Relaxed structures from a DFT study of gaseous AsCl2Br; name: bromodichloroarsine

They can include metastable forms and fragments. An ion may have rearranged or come apart. Learned potentials proposed many of the starting structures.

The neutral form of AsCl2Br (1 As, 1 Br and 2 Cl atoms, singlet), relaxed in ωB97X-D3(BJ):
4
pbc="F F F"
As -0.477 -0.101 0.631
Cl 1.357 0.993 0.932
Cl -1.254 1.023 -1.039
Br 0.374 -1.915 -0.524

The cation of AsCl2Br (1 As, 1 Br and 2 Cl atoms, charge +1, doublet), relaxed in ωB97X-D3(BJ):
4
pbc="F F F"
As 0.163 0.024 0.502
Cl -1.343 -1.398 0.382
Cl -0.647 1.867 0.001
Br 1.828 -0.494 -0.885

The anion of AsCl2Br (1 As, 1 Br and 2 Cl atoms, charge -1, doublet), relaxed in ωB97X-D3(BJ):
4
pbc="F F F"
As -0.439 -0.206 -0.128
Cl 1.369 0.916 0.375
Cl -1.703 1.811 -0.526
Br 0.772 -2.521 0.279
